Relaxed point defects in Al4O4C (Cmc21)

Each is one defect in a periodic cell, named by the atoms that it adds and removes. Nearby atoms may have rearranged, and its site needn't be the most stable one. Unless it was free, the lattice is the bulk crystal's, which may come from another functional.

Al in place of one O atom (Al33C8O31, charge +1), loosely relaxed in r2SCAN:
72
Lattice="5.7378 8.5386 0 5.7378 -8.5386 0 5.7378 0 -9.0947" pbc="T T T"
Al 9.921 -5.672 -9.011
Al 13.032 -5.672 -9.01
Al 7.054 -1.398 -9.019
Al 15.897 -1.398 -9.02
Al 10.181 -1.258 -9.007
Al 12.771 -1.258 -9.007
Al 9.914 2.848 -9.018
Al 13.039 2.848 -9.018
O 8.61 -4.78 -8.177
O 5.737 -0.509 -8.196
O 8.606 3.758 -8.175
C 11.476 -5.963 -7.963
C 8.629 -1.64 -7.953
C 14.322 -1.64 -7.953
C 11.476 2.572 -7.983
Al 11.476 0.752 -7.245
Al 8.568 -3.39 -7.132
Al 5.738 0.838 -7.099
Al 8.647 5.148 -7.131
Al 11.476 -2.137 -6.524
Al 11.476 -4.917 -6.362
Al 8.6 -0.503 -6.353
Al 14.352 -0.503 -6.354
Al 11.477 3.709 -6.388
O 7.138 -3.707 -6.078
O 10.155 -3.641 -6.117
O 12.798 -3.641 -6.117
O 10.001 0.599 -6.122
O 12.952 0.6 -6.123
O 10.078 4.832 -6.079
O 4.286 0.563 -6.049
O 7.191 0.564 -6.049
O 8.595 -1.668 -4.951
O 8.619 6.869 -4.952
O 5.739 2.612 -4.919
O 11.477 2.634 -4.945
Al 7.275 -2.878 -4.468
Al 10.176 1.415 -4.507
Al 12.778 1.416 -4.508
Al 9.941 5.661 -4.469
Al 9.896 -2.833 -4.386
Al 4.417 1.397 -4.444
Al 7.06 1.397 -4.444
Al 7.318 5.705 -4.387
O 8.599 -3.796 -3.678
O 5.738 0.504 -3.652
O 11.478 0.472 -3.706
O 8.617 4.742 -3.68
C 8.582 -6.864 -3.427
C 5.738 -2.594 -3.393
C 11.476 -2.619 -3.367
C 8.633 1.675 -3.428
Al 5.738 -0.85 -2.565
Al 11.476 -0.848 -2.563
Al 8.629 3.401 -2.55
Al 8.586 -5.137 -2.549
Al 5.739 -3.701 -1.786
Al 2.848 0.542 -1.848
Al 8.628 0.542 -1.848
Al 5.739 4.771 -1.783
O 4.336 -4.791 -1.49
O 7.141 -4.79 -1.488
O 1.461 -0.56 -1.522
O 10.015 -0.559 -1.523
O 4.273 -0.515 -1.537
O 7.203 -0.515 -1.537
O 4.316 3.71 -1.512
O 7.162 3.71 -1.513
O 5.739 -2.508 -0.36
O 2.849 1.669 -0.428
O 8.628 1.67 -0.428
O 5.738 5.927 -0.39

Al in place of one O atom (Al33C8O31, charge +3), loosely relaxed in r2SCAN:
72
Lattice="5.7378 8.5386 0 5.7378 -8.5386 0 5.7378 0 -9.0947" pbc="T T T"
Al 10.186 -1.336 -9.052
Al 13.092 2.82 -9.057
Al 9.849 2.852 -9.052
Al 9.943 -5.657 -9.028
Al 12.999 -5.658 -9.028
Al 12.774 -1.345 -9.046
Al 7.163 -1.186 -8.949
Al 15.802 -1.211 -8.934
O 8.594 -4.724 -8.254
O 11.48 -0.309 -8.323
O 5.742 -0.427 -8.221
O 8.595 3.809 -8.244
C 11.469 -5.908 -7.952
Al 11.589 5.057 -7.994
C 8.67 -1.604 -7.934
C 14.288 -1.611 -7.926
C 11.473 2.89 -7.935
Al 8.701 -3.365 -7.159
Al 5.735 0.927 -7.068
Al 11.478 0.951 -7.128
Al 8.532 5.165 -7.144
Al 11.477 -4.791 -6.366
Al 8.628 -0.46 -6.356
Al 14.322 -0.468 -6.35
O 7.012 -3.603 -6.264
O 10.131 4.904 -6.178
O 10.074 -3.699 -6.08
O 4.274 0.578 -6.06
O 7.203 0.585 -6.064
O 10.025 0.654 -6.107
O 12.928 0.654 -6.109
Al 11.429 3.641 -6.069
O 7.132 4.846 -6.077
O 8.623 -1.642 -4.98
O 8.569 6.909 -4.957
O 5.739 2.64 -4.923
O 11.476 2.559 -4.758
Al 9.892 -2.879 -4.489
Al 7.279 -2.783 -4.502
Al 4.424 1.412 -4.456
Al 7.055 1.413 -4.456
Al 7.3 5.666 -4.486
Al 9.902 5.752 -4.478
Al 10.16 1.307 -4.419
Al 12.796 1.31 -4.424
O 8.545 -3.811 -3.764
O 11.478 0.335 -3.719
O 5.741 0.514 -3.656
O 8.631 4.743 -3.724
C 8.595 -6.897 -3.414
C 11.463 -2.678 -3.417
C 5.731 -2.596 -3.448
C 8.621 1.634 -3.408
Al 8.518 -5.148 -2.625
Al 5.74 -0.854 -2.584
Al 11.475 -0.949 -2.551
Al 8.682 3.385 -2.617
Al 5.733 4.46 -2.159
Al 5.733 -3.713 -1.827
Al 2.867 0.52 -1.848
Al 8.616 0.506 -1.842
O 4.259 -0.562 -1.563
O 7.22 -0.57 -1.56
O 4.305 3.626 -1.584
O 7.149 3.6 -1.583
O 4.338 -4.816 -1.527
O 7.127 -4.817 -1.531
O 1.449 -0.603 -1.518
O 10.034 -0.613 -1.504
O 5.737 -2.554 -0.411
O 2.839 1.626 -0.385
O 8.637 1.618 -0.381

Al in place of one O atom (Al33C8O31, charge +5), loosely relaxed in r2SCAN:
72
Lattice="5.7378 8.5386 0 5.7378 -8.5386 0 5.7378 0 -9.0947" pbc="T T T"
Al 10.024 -5.751 -9.091
Al 9.985 -1.479 -9.07
Al 13.064 -5.636 -9.035
Al 12.604 -1.405 -9.004
Al 9.962 2.743 -9.013
Al 13.135 2.713 -9.015
Al 15.458 -0.552 -8.919
Al 7.347 -0.206 -8.923
O 8.703 -4.838 -8.269
O 8.699 3.747 -8.254
O 11.229 -0.546 -8.203
O 5.672 -0.593 -8.067
C 11.551 -6.05 -8.01
C 14.195 -1.538 -7.962
C 11.544 2.571 -7.987
C 8.291 -1.622 -7.907
Al 8.659 5.227 -7.277
Al 8.746 -3.468 -7.193
Al 6.338 -2.129 -7.195
Al 11.407 0.825 -7.129
Al 5.65 0.987 -6.851
Al 11.586 -4.798 -6.465
Al 11.517 3.693 -6.406
O 10.432 5.271 -6.417
Al 14.186 -0.528 -6.302
O 10.186 -3.676 -6.168
O 7.147 -3.517 -6.195
Al 8.648 -0.531 -6.23
O 9.88 -8.001 -6.061
O 9.918 0.663 -6.116
O 7.27 4.792 -6.146
O 7.067 0.294 -5.968
O 12.811 0.551 -6.048
O 5.716 2.466 -5.152
O 11.398 2.674 -4.952
O 8.74 -1.686 -4.895
O 8.626 6.867 -4.933
Al 10.025 -2.928 -4.508
Al 4.321 1.397 -4.478
Al 10.106 1.412 -4.485
Al 12.68 1.402 -4.468
Al 7.396 5.593 -4.51
Al 10.004 5.751 -4.515
Al 7.41 -2.831 -4.362
Al 6.975 1.32 -4.418
O 8.697 -3.865 -3.757
O 8.768 4.648 -3.836
O 11.383 0.428 -3.718
O 5.61 0.537 -3.595
C 8.513 -6.857 -3.464
C 8.545 1.618 -3.454
C 11.572 -2.73 -3.388
C 5.799 -2.588 -3.434
Al 8.707 3.352 -2.659
Al 8.574 -5.159 -2.607
Al 5.662 -0.867 -2.552
Al 11.428 -0.92 -2.583
Al 5.795 4.346 -2.159
Al 8.525 0.447 -1.959
Al 2.83 0.477 -2.02
Al 5.741 -3.768 -1.857
O 4.395 -4.942 -1.589
O 4.124 -0.664 -1.574
O 9.973 -0.589 -1.56
O 4.363 3.485 -1.572
O 7.194 -4.798 -1.511
O 7.091 -0.533 -1.49
O 1.332 -0.414 -1.533
O 7.236 3.537 -1.55
O 5.585 -2.661 -0.411
O 2.717 1.395 -0.28
O 8.801 1.377 -0.302

Al in place of one O atom (Al33C8O31, charge -1), loosely relaxed in r2SCAN:
72
Lattice="5.7378 8.5386 0 5.7378 -8.5386 0 5.7378 0 -9.0947" pbc="T T T"
Al 9.907 -5.662 -9.018
Al 13.018 -5.637 -9.036
Al 10.076 -1.36 -8.996
Al 12.716 -1.385 -9.003
Al 15.853 -1.423 -8.98
Al 13.028 2.849 -8.989
Al 9.911 2.874 -9.027
Al 6.984 -1.665 -8.938
O 8.604 -4.756 -8.171
O 5.729 -0.556 -8.181
O 8.6 3.786 -8.201
O 11.426 -0.528 -8.118
C 11.465 -5.938 -7.973
C 14.275 -1.629 -7.981
C 11.464 2.586 -7.949
C 8.581 -1.649 -7.839
Al 5.742 0.843 -7.134
Al 11.452 0.865 -7.072
Al 8.615 5.178 -7.124
Al 8.637 -3.399 -7.044
Al 11.464 -4.793 -6.385
Al 14.319 -0.501 -6.404
Al 11.489 3.762 -6.38
Al 8.6 -0.501 -6.306
O 12.847 -3.695 -6.132
O 4.258 0.582 -6.092
O 7.183 0.576 -6.053
O 10.105 4.862 -6.118
O 7.177 -3.718 -5.999
O 10.086 -3.694 -5.976
O 9.996 0.596 -6.023
O 12.918 0.571 -6.029
O 8.613 6.794 -5.108
O 5.762 2.631 -4.97
O 11.444 2.642 -4.957
O 8.634 -1.604 -4.877
Al 7.031 1.407 -4.454
Al 4.415 1.465 -4.508
Al 12.774 1.458 -4.452
Al 7.305 5.644 -4.536
Al 9.916 5.664 -4.491
Al 7.318 -2.821 -4.418
Al 9.972 -2.785 -4.381
Al 10.139 1.446 -4.437
O 8.605 4.59 -3.846
O 5.693 0.518 -3.674
O 11.452 0.591 -3.598
C 8.616 -6.699 -3.497
O 8.648 -3.642 -3.55
C 5.72 -2.558 -3.417
C 8.577 1.633 -3.387
C 11.582 -2.536 -3.326
Al 8.575 3.382 -2.569
Al 8.614 -5.054 -2.527
Al 5.698 -0.812 -2.533
Al 11.559 -0.713 -2.424
Al 8.023 6.658 -2.082
Al 2.88 0.597 -1.976
Al 5.681 -3.699 -1.829
Al 8.591 0.515 -1.796
Al 5.769 4.841 -1.697
O 4.317 -4.851 -1.541
O 7.117 -4.75 -1.515
O 9.999 -0.557 -1.479
O 7.176 -0.545 -1.503
O 7.112 3.63 -1.514
O 4.352 3.717 -1.519
O 4.393 -0.292 -1.383
O 2.818 1.723 -0.499
O 5.66 -2.566 -0.422
O 8.609 1.659 -0.381
O 5.498 5.716 -0.128

Al in place of one O atom (Al33C8O31, charge -3), loosely relaxed in r2SCAN:
72
Lattice="5.7378 8.5386 0 5.7378 -8.5386 0 5.7378 0 -9.0947" pbc="T T T"
Al 9.882 -5.655 -9.019
Al 13.001 -5.559 -8.985
Al 7.119 -1.555 -9.018
Al 12.722 -1.385 -9.009
Al 15.931 -1.423 -9.002
Al 12.98 2.811 -9.024
Al 9.895 2.963 -8.972
O 8.54 -4.768 -8.225
O 5.788 -0.496 -8.229
O 11.439 -0.569 -8.091
O 8.57 3.869 -8.129
C 11.437 -5.891 -7.953
C 14.323 -1.602 -8.022
C 11.445 2.569 -7.922
C 8.618 -1.646 -7.781
Al 8.557 -3.407 -7.104
Al 11.452 0.826 -7.069
Al 5.769 0.876 -7.148
Al 8.569 5.264 -7.01
Al 14.345 -0.488 -6.444
Al 11.456 3.723 -6.351
Al 11.44 -4.755 -6.343
Al 8.607 -0.526 -6.277
O 12.77 -3.612 -6.077
O 4.283 0.59 -6.099
O 7.23 0.624 -6.089
O 10.09 4.827 -6.076
O 9.947 -3.809 -6.023
O 7.102 -3.714 -6.042
O 10.024 0.552 -5.978
O 12.951 0.58 -6.032
O 8.608 6.741 -5.227
O 5.788 2.622 -4.964
O 8.504 -1.63 -4.852
O 11.481 2.603 -4.912
Al 9.769 -2.921 -4.452
Al 7.185 -2.836 -4.451
Al 4.452 1.448 -4.489
Al 7.083 1.418 -4.474
Al 9.844 5.655 -4.457
Al 10.193 1.39 -4.394
Al 12.831 1.402 -4.407
Al 7.241 5.738 -4.366
O 8.555 4.525 -3.895
O 5.766 0.475 -3.753
O 8.443 -3.755 -3.619
O 11.512 0.501 -3.599
C 11.294 -2.712 -3.45
C 8.669 -6.741 -3.435
C 5.646 -2.539 -3.403
C 8.617 1.603 -3.374
Al 11.635 -0.97 -2.581
Al 8.552 3.37 -2.582
Al 8.587 -5.073 -2.498
Al 5.751 -0.771 -2.519
Al 2.463 -1.721 -2.058
Al 5.644 -3.675 -1.821
Al 8.678 0.461 -1.799
Al 3.049 0.616 -1.808
Al 5.777 4.877 -1.749
O 4.292 -4.854 -1.545
O 7.083 -4.736 -1.489
O 7.288 -0.628 -1.542
O 10.105 -0.582 -1.51
O 7.068 3.582 -1.548
O 4.301 3.795 -1.47
O 4.734 0.064 -1.301
O 5.665 -2.532 -0.449
O 8.607 1.634 -0.387
O 2.819 1.826 -0.419
O 5.597 5.748 -0.149
Al 4.25 -1.291 -0.033

Al in place of one O atom (Al33C8O31, charge +2, atomic moments summing to 0.4 μB), loosely relaxed in r2SCAN:
72
Lattice="5.7378 8.5386 0 5.7378 -8.5386 0 5.7378 0 -9.0947" pbc="T T T"
Al 10.123 -1.363 -9.051
Al 12.828 -1.362 -9.05
Al 9.918 -5.671 -9.013
Al 13.036 -5.67 -9.011
Al 7.046 -1.394 -9.021
Al 15.905 -1.394 -9.022
Al 9.916 2.839 -9.023
Al 13.036 2.838 -9.023
O 8.602 -4.783 -8.173
O 5.738 -0.501 -8.196
O 8.614 3.757 -8.172
C 11.476 -5.943 -7.964
C 11.476 2.519 -7.982
C 8.614 -1.64 -7.946
C 14.338 -1.64 -7.946
Al 8.543 -3.39 -7.141
Al 11.476 0.774 -7.12
Al 5.738 0.856 -7.109
Al 8.672 5.15 -7.139
Al 11.476 -2.16 -6.66
Al 11.476 -4.895 -6.373
Al 11.477 3.69 -6.385
Al 8.573 -0.496 -6.347
Al 14.379 -0.495 -6.347
O 10.193 -3.536 -6.17
O 12.76 -3.536 -6.169
O 7.131 -3.72 -6.081
O 4.29 0.589 -6.053
O 7.187 0.589 -6.054
O 10.003 0.552 -6.07
O 12.949 0.553 -6.07
O 10.086 4.82 -6.082
O 8.579 -1.672 -4.96
O 11.476 2.611 -4.951
O 8.635 6.867 -4.96
O 5.739 2.65 -4.922
Al 7.268 -2.888 -4.471
Al 10.169 1.413 -4.468
Al 12.783 1.414 -4.468
Al 9.947 5.652 -4.472
Al 9.886 -2.812 -4.383
Al 4.421 1.418 -4.445
Al 7.056 1.418 -4.445
Al 7.329 5.727 -4.383
O 8.606 -3.807 -3.7
O 5.739 0.516 -3.658
O 11.476 0.493 -3.664
O 8.61 4.731 -3.702
C 8.597 -6.865 -3.414
C 5.739 -2.594 -3.386
C 11.476 -2.595 -3.392
C 8.618 1.674 -3.414
Al 8.599 -5.135 -2.551
Al 5.738 -0.839 -2.577
Al 8.616 3.404 -2.552
Al 11.476 -0.842 -2.547
Al 5.739 -3.734 -1.809
Al 2.854 0.545 -1.836
Al 8.622 0.545 -1.836
Al 5.738 4.778 -1.799
O 4.327 -4.791 -1.494
O 7.151 -4.79 -1.493
O 1.474 -0.567 -1.521
O 10.002 -0.567 -1.521
O 4.293 -0.513 -1.508
O 7.183 -0.513 -1.508
O 4.321 3.717 -1.51
O 7.157 3.717 -1.51
O 2.85 1.667 -0.417
O 8.627 1.666 -0.418
O 5.738 5.933 -0.404
O 5.738 -2.551 -0.338

Al in place of one O atom (Al33C8O31, charge +4, atomic moments summing to 0.4 μB), loosely relaxed in r2SCAN:
72
Lattice="5.7378 8.5386 0 5.7378 -8.5386 0 5.7378 0 -9.0947" pbc="T T T"
Al 9.921 -5.719 -9.058
Al 10.11 -1.454 -9.085
Al 12.976 -5.632 -9.045
Al 12.716 -1.436 -9.018
Al 7.49 -0.158 -8.959
Al 9.893 2.784 -9.005
Al 13.045 2.806 -9.01
Al 15.735 -1.141 -8.946
O 8.625 -4.754 -8.236
O 11.369 -0.546 -8.214
O 8.593 3.719 -8.24
O 5.831 -0.57 -8.127
C 11.467 -6.011 -7.989
C 8.454 -1.579 -7.971
C 11.466 2.586 -7.981
C 14.277 -1.668 -7.93
Al 6.568 -2.287 -7.752
Al 8.77 -3.413 -7.157
Al 11.462 0.832 -7.139
Al 8.595 5.099 -7.135
Al 5.678 0.934 -6.94
Al 11.517 -4.817 -6.411
Al 11.399 3.695 -6.389
O 7.02 -3.438 -6.322
Al 14.273 -0.556 -6.318
Al 8.653 -0.487 -6.254
O 10.142 -3.676 -6.103
O 10.007 0.611 -6.082
O 12.903 0.555 -6.101
O 7.155 4.802 -6.073
O 10.081 4.877 -6.115
O 4.234 0.484 -6.042
O 7.177 0.494 -6.043
O 5.725 2.531 -5.052
O 8.642 -1.687 -4.957
O 11.483 2.641 -4.953
O 8.563 6.869 -4.91
Al 9.922 -2.897 -4.47
Al 7.283 -2.82 -4.47
Al 4.405 1.378 -4.477
Al 10.162 1.42 -4.459
Al 12.756 1.387 -4.512
Al 7.297 5.633 -4.46
Al 9.898 5.671 -4.467
Al 7.044 1.382 -4.436
O 8.569 -3.852 -3.798
O 11.46 0.444 -3.715
O 8.609 4.721 -3.675
O 5.712 0.515 -3.624
C 8.579 -6.858 -3.492
C 11.46 -2.668 -3.361
C 5.732 -2.61 -3.441
C 8.602 1.629 -3.416
Al 8.53 -5.153 -2.638
Al 5.74 -0.884 -2.578
Al 11.467 -0.876 -2.575
Al 8.638 3.365 -2.587
Al 2.899 0.474 -2.064
Al 5.714 4.448 -2.095
Al 5.712 -3.769 -1.867
Al 8.568 0.507 -1.843
O 4.223 -0.609 -1.571
O 1.421 -0.441 -1.559
O 4.277 3.559 -1.555
O 4.34 -4.88 -1.543
O 7.137 -4.843 -1.544
O 7.185 -0.599 -1.511
O 10.043 -0.547 -1.488
O 7.141 3.615 -1.535
O 5.67 -2.661 -0.415
O 8.616 1.601 -0.384
O 2.702 1.411 -0.302

Al in place of one O atom (Al33C8O31, charge +6, atomic moments summing to 0.5 μB), loosely relaxed in r2SCAN:
72
Lattice="5.7378 8.5386 0 5.7378 -8.5386 0 5.7378 0 -9.0947" pbc="T T T"
Al 10.015 -5.709 -9.09
Al 13.053 -5.631 -9.051
Al 10.001 -1.487 -9.067
Al 9.948 2.747 -9.013
Al 13.109 2.733 -9.017
Al 15.448 -0.284 -8.887
Al 7.348 -0.2 -8.915
O 8.681 -4.827 -8.275
O 8.681 3.784 -8.269
O 11.314 -0.6 -8.205
C 11.54 -6.034 -8.019
C 14.203 -1.518 -7.966
O 5.644 -0.571 -8.05
C 11.529 2.556 -7.988
C 8.308 -1.607 -7.908
Al 8.727 -3.46 -7.192
Al 6.362 -2.092 -7.191
Al 8.626 5.177 -7.194
Al 11.425 0.801 -7.146
Al 5.69 1.033 -6.821
Al 11.555 -4.786 -6.469
Al 11.513 3.687 -6.416
O 10.392 5.274 -6.429
O 10.164 -3.673 -6.164
O 7.12 -3.508 -6.209
Al 8.662 -0.538 -6.224
Al 14.256 -0.503 -6.2
O 9.914 -7.987 -6.053
O 12.841 0.515 -6.069
O 9.948 0.635 -6.127
O 7.22 4.826 -6.132
O 7.082 0.287 -5.967
O 5.74 2.458 -5.171
O 11.413 2.658 -4.966
O 8.73 -1.683 -4.881
O 8.628 6.836 -4.927
Al 10.012 -2.927 -4.497
Al 4.344 1.423 -4.46
Al 10.123 1.396 -4.497
Al 12.687 1.389 -4.472
Al 7.371 5.59 -4.473
Al 10 5.71 -4.51
Al 7.405 -2.835 -4.367
Al 6.997 1.312 -4.419
O 8.684 -3.876 -3.765
O 8.748 4.624 -3.849
O 11.393 0.41 -3.721
O 5.625 0.547 -3.595
C 8.519 -6.87 -3.471
C 8.566 1.605 -3.465
C 11.551 -2.727 -3.367
C 5.789 -2.596 -3.447
Al 8.693 3.335 -2.666
Al 8.568 -5.167 -2.615
Al 5.648 -0.872 -2.579
Al 11.426 -0.92 -2.557
Al 5.782 4.344 -2.147
Al 8.537 0.418 -2.002
Al 2.836 0.481 -2.011
Al 5.726 -3.793 -1.892
O 4.377 -4.95 -1.601
O 4.142 -0.652 -1.56
O 4.348 3.485 -1.569
O 7.225 3.518 -1.558
O 7.182 -4.804 -1.528
O 7.117 -0.574 -1.541
O 9.973 -0.586 -1.506
O 1.336 -0.407 -1.522
O 5.585 -2.697 -0.433
O 2.713 1.407 -0.275
O 8.806 1.362 -0.271
Al 6.865 -1.464 -0.018

Al in place of one O atom (Al33C8O31, charge -2, atomic moments summing to 0.4 μB), loosely relaxed in r2SCAN:
72
Lattice="5.7378 8.5386 0 5.7378 -8.5386 0 5.7378 0 -9.0947" pbc="T T T"
Al 10.04 -1.321 -9.069
Al 9.89 -5.658 -9.022
Al 13.009 -5.601 -9.016
Al 7.033 -1.617 -8.961
Al 12.723 -1.386 -9
Al 15.883 -1.426 -8.983
Al 12.998 2.827 -9.01
Al 9.905 2.92 -9.01
O 8.565 -4.762 -8.206
O 5.75 -0.526 -8.201
O 8.585 3.827 -8.173
O 11.435 -0.556 -8.097
C 11.449 -5.916 -7.97
C 14.297 -1.614 -7.984
C 11.449 2.573 -7.935
C 8.601 -1.641 -7.81
Al 8.584 -3.402 -7.086
Al 11.451 0.842 -7.068
Al 5.753 0.862 -7.142
Al 8.588 5.212 -7.077
Al 11.446 -4.776 -6.375
Al 14.329 -0.494 -6.409
Al 11.46 3.741 -6.366
Al 8.602 -0.506 -6.295
O 12.807 -3.657 -6.111
O 4.272 0.585 -6.091
O 7.212 0.615 -6.081
O 10.082 4.846 -6.089
O 10.005 -3.756 -6.018
O 7.126 -3.716 -6.031
O 10.017 0.565 -5.989
O 12.934 0.58 -6.028
O 8.589 6.787 -5.127
O 5.779 2.632 -4.971
O 8.548 -1.618 -4.875
O 11.463 2.622 -4.929
Al 7.069 1.422 -4.472
Al 4.445 1.456 -4.496
Al 7.246 5.681 -4.471
Al 9.871 5.668 -4.47
Al 9.847 -2.858 -4.439
Al 7.237 -2.833 -4.444
Al 10.181 1.405 -4.402
Al 12.808 1.435 -4.427
O 8.564 4.582 -3.85
O 5.75 0.497 -3.726
O 8.53 -3.709 -3.601
O 11.504 0.537 -3.582
C 8.65 -6.73 -3.466
C 11.401 -2.634 -3.42
C 5.676 -2.544 -3.41
C 8.607 1.621 -3.381
Al 8.56 3.377 -2.573
Al 8.601 -5.068 -2.517
Al 11.612 -0.876 -2.502
Al 5.751 -0.784 -2.532
Al 8.155 6.746 -1.998
Al 2.989 0.601 -1.887
Al 5.662 -3.686 -1.826
Al 8.651 0.486 -1.799
Al 5.779 4.876 -1.729
O 4.303 -4.852 -1.545
O 7.098 -4.747 -1.508
O 7.255 -0.595 -1.52
O 10.067 -0.573 -1.489
O 7.084 3.603 -1.534
O 4.327 3.763 -1.502
O 4.617 -0.073 -1.335
O 2.82 1.777 -0.464
O 5.67 -2.55 -0.436
O 8.607 1.644 -0.386
O 5.534 5.726 -0.125

Al in place of one C atom (Al33C7O32, charge -1), loosely relaxed in r2SCAN:
72
Lattice="5.7378 8.5386 0 5.7378 -8.5386 0 5.7378 0 -9.0947" pbc="T T T"
Al 10.026 2.97 -9.09
Al 12.925 2.97 -9.09
Al 7.061 -1.486 -8.956
Al 15.892 -1.486 -8.956
Al 10.169 -1.373 -9.011
Al 12.784 -1.373 -9.012
O 8.464 -4.591 -8.341
O 8.75 3.949 -8.341
O 11.477 -0.43 -8.229
Al 11.471 -6.526 -8.137
C 8.651 -1.625 -7.931
C 14.301 -1.625 -7.931
C 11.475 2.666 -7.944
O 5.739 -1.136 -7.782
Al 8.624 -3.375 -7.106
Al 11.476 0.924 -7.123
Al 8.59 5.164 -7.106
Al 5.738 0.245 -6.733
Al 11.476 -4.857 -6.367
Al 11.476 3.796 -6.366
Al 8.669 -0.541 -6.317
Al 14.282 -0.541 -6.318
O 7.151 -3.674 -6.071
O 10.074 -3.718 -6.079
O 10.029 0.596 -6.062
O 12.924 0.597 -6.063
O 7.138 4.821 -6.08
O 10.062 4.864 -6.071
O 4.28 0.291 -5.743
O 7.196 0.292 -5.743
O 11.476 2.633 -4.963
O 8.683 -1.685 -4.946
O 8.53 6.854 -4.947
O 5.738 2.629 -4.839
Al 9.953 -2.878 -4.499
Al 7.321 -2.832 -4.479
Al 10.176 1.425 -4.457
Al 12.776 1.425 -4.456
Al 7.258 5.662 -4.5
Al 9.891 5.707 -4.479
Al 4.433 1.417 -4.351
Al 7.045 1.418 -4.352
O 8.632 -3.787 -3.726
O 8.58 4.753 -3.727
O 11.475 0.521 -3.622
C 5.737 -2.543 -3.462
C 11.475 -2.516 -3.462
C 8.569 -6.867 -3.401
O 5.74 0.613 -3.443
C 8.645 1.673 -3.401
Al 8.643 -5.116 -2.617
Al 8.569 3.423 -2.618
Al 5.738 -0.856 -2.519
Al 11.475 -0.827 -2.49
Al 5.737 4.849 -1.953
Al 5.738 -3.683 -1.865
Al 2.863 0.549 -1.798
Al 8.612 0.549 -1.798
O 4.251 -4.652 -1.625
O 7.224 -4.652 -1.624
O 4.383 3.755 -1.627
O 7.091 3.754 -1.628
O 4.241 -0.583 -1.522
O 7.236 -0.584 -1.523
O 1.45 -0.529 -1.418
O 10.024 -0.53 -1.418
O 3.074 1.778 -0.525
O 8.401 1.777 -0.526
O 5.738 5.937 -0.543
O 5.739 -2.552 -0.443
Al 3.993 -5.536 -0.079
Al 7.484 -5.535 -0.078
